Relaxed crystal structures

ZrSe (P-6m2), relaxed in r2SCAN+rVV10:
{"group": "P-6m2", "cell": {"a": 3.565, "c": 3.622}, "sites": [["Zr", "1a", 0, 0, 0], ["Se", "1d", "1/3", "2/3", 0.5]]}

HfS (P-6m2), relaxed in r2SCAN+rVV10:
{"group": "P-6m2", "cell": {"a": 3.381, "c": 3.428}, "sites": [["Hf", "1a", 0, 0, 0], ["S", "1d", "1/3", "2/3", 0.5]]}

TiS (P-6m2), relaxed in r2SCAN+rVV10:
{"group": "P-6m2", "cell": {"a": 3.255, "c": 3.207}, "sites": [["Ti", "1a", 0, 0, 0], ["S", "1d", "1/3", "2/3", 0.5]]}

ZrS (P-6m2), relaxed in r2SCAN+rVV10:
{"group": "P-6m2", "cell": {"a": 3.444, "c": 3.457}, "sites": [["Zr", "1a", 0, 0, 0], ["S", "1d", "1/3", "2/3", 0.5]]}

NbP (P-6m2), relaxed in r2SCAN+rVV10:
{"group": "P-6m2", "cell": {"a": 3.324, "c": 3.326}, "sites": [["Nb", "1a", 0, 0, 0], ["P", "1d", "1/3", "2/3", 0.5]]}

MoP (P-6m2), relaxed in r2SCAN+rVV10:
{"group": "P-6m2", "cell": {"a": 3.226, "c": 3.18}, "sites": [["Mo", "1a", 0, 0, 0], ["P", "1d", "1/3", "2/3", 0.5]]}

MoAs (P-6m2), relaxed in r2SCAN+rVV10:
{"group": "P-6m2", "cell": {"a": 3.336, "c": 3.323}, "sites": [["Mo", "1a", 0, 0, 0], ["As", "1d", "1/3", "2/3", 0.5]]}

TaS (P-6m2), relaxed in r2SCAN+rVV10:
{"group": "P-6m2", "cell": {"a": 3.256, "c": 3.315}, "sites": [["Ta", "1a", 0, 0, 0], ["S", "1d", "1/3", "2/3", 0.5]]}

NbSe (P-6m2), relaxed in r2SCAN+rVV10:
{"group": "P-6m2", "cell": {"a": 3.429, "c": 3.473}, "sites": [["Nb", "1a", 0, 0, 0], ["Se", "1d", "1/3", "2/3", 0.5]]}
